Relaxed structures: Ca2IrGaO6

Biaxial strain was applied to Ca2IrGaO6 in the (010) plane. Positive strain is tensile. Indices refer to the conventional cell of the ordered crystal (C2/m). The atoms and the rest of the lattice relaxed, so that the only stress is the imposed one.

Ca2IrGaO6 (C2/m), spin-polarized, relaxed in PBEsol (VASP):
{"group": "C2/m", "cell": {"a": 9.339, "b": 5.4, "c": 5.472, "beta": 125.44}, "sites": [["Ca", "4i", 0.2494, 0, 0.734], ["Ga", "2a", 0, 0, 0], ["Ir", "2d", 0, 0.5, 0.5], ["O", "4i", 0.2494, 0.5, 0.8479], ["O", "8j", 0.055, 0.2488, 0.3056]]}

Ca2IrGaO6 (C2/m), -0.75% biaxial strain in the (010) plane, spin-polarized, relaxed in r2SCAN (VASP):
{"group": "C2/m", "cell": {"a": 9.325, "b": 5.46, "c": 5.444, "beta": 125.57}, "sites": [["Ca", "4i", 0.2497, 0.5, 0.2647], ["Ga", "2a", 0, 0, 0], ["Ir", "2d", 0, 0.5, 0.5], ["O", "4i", 0.2491, 0, 0.1542], ["O", "8j", 0.0524, 0.249, 0.3028]]}

Ca2IrGaO6 (C2/m), -0.75% biaxial strain in the (010) plane, spin-polarized, relaxed in PBEsol (VASP):
{"group": "C2/m", "cell": {"a": 9.269, "b": 5.438, "c": 5.431, "beta": 125.44}, "sites": [["Ca", "4i", 0.2495, 0, 0.7332], ["Ga", "2a", 0, 0, 0], ["Ir", "2d", 0, 0.5, 0.5], ["O", "4i", 0.2499, 0, 0.1508], ["O", "8j", 0.0549, 0.249, 0.3055]]}

Ca2IrGaO6 (C2/m), +0.75% biaxial strain in the (010) plane, spin-polarized, relaxed in r2SCAN (VASP):
{"group": "C2/m", "cell": {"a": 9.466, "b": 5.383, "c": 5.527, "beta": 125.57}, "sites": [["Ca", "4i", 0.2499, 0.5, 0.2627], ["Ga", "2a", 0, 0, 0], ["Ir", "2d", 0, 0.5, 0.5], ["O", "4i", 0.2499, 0.5, 0.8436], ["O", "8j", 0.0526, 0.2489, 0.3029]]}

Ca2IrGaO6 (C2/m), +0.75% biaxial strain in the (010) plane, spin-polarized, relaxed in PBEsol (VASP):
{"group": "C2/m", "cell": {"a": 9.409, "b": 5.364, "c": 5.513, "beta": 125.44}, "sites": [["Ca", "4i", 0.2493, 0, 0.7347], ["Ga", "2a", 0, 0, 0], ["Ir", "2d", 0, 0.5, 0.5], ["O", "4i", 0.2487, 0.5, 0.8466], ["O", "8j", 0.0552, 0.2487, 0.3058]]}

Ca2IrGaO6 (C2/m), +1.5% biaxial strain in the (010) plane, spin-polarized, relaxed in r2SCAN (VASP):
{"group": "C2/m", "cell": {"a": 9.537, "b": 5.347, "c": 5.568, "beta": 125.57}, "sites": [["Ca", "4i", 0.2499, 0, 0.738], ["Ga", "2a", 0, 0, 0], ["Ir", "2d", 0, 0.5, 0.5], ["O", "4i", 0.2494, 0.5, 0.8423], ["O", "8j", 0.0526, 0.249, 0.3029]]}

Ca2IrGaO6 (C2/m), +1.5% biaxial strain in the (010) plane, spin-polarized, relaxed in PBEsol (VASP):
{"group": "C2/m", "cell": {"a": 9.479, "b": 5.329, "c": 5.554, "beta": 125.44}, "sites": [["Ca", "4i", 0.2491, 0, 0.7353], ["Ga", "2a", 0, 0, 0], ["Ir", "2d", 0, 0.5, 0.5], ["O", "4i", 0.2479, 0.5, 0.8453], ["O", "8j", 0.0553, 0.2486, 0.306]]}

Ca2IrGaO6 (C2/m), +1.5% biaxial strain in the (010) plane, other dimensions held, spin-polarized, relaxed in r2SCAN (VASP):
{"group": "C2/m", "cell": {"a": 9.537, "b": 5.422, "c": 5.568, "beta": 125.57}, "sites": [["Ca", "4i", 0.2499, 0, 0.7366], ["Ga", "2a", 0, 0, 0], ["Ir", "2d", 0, 0.5, 0.5], ["O", "4i", 0.2496, 0.5, 0.8427], ["O", "8j", 0.0523, 0.2492, 0.3034]]}

Ca2IrGaO6 (C2/m), +1.5% biaxial strain in the (010) plane, other dimensions held, spin-polarized, relaxed in PBEsol (VASP):
{"group": "C2/m", "cell": {"a": 9.479, "b": 5.4, "c": 5.554, "beta": 125.44}, "sites": [["Ca", "4i", 0.2492, 0, 0.7339], ["Ga", "2a", 0, 0, 0], ["Ir", "2d", 0, 0.5, 0.5], ["O", "4i", 0.2481, 0.5, 0.8456], ["O", "8j", 0.055, 0.2491, 0.3062]]}
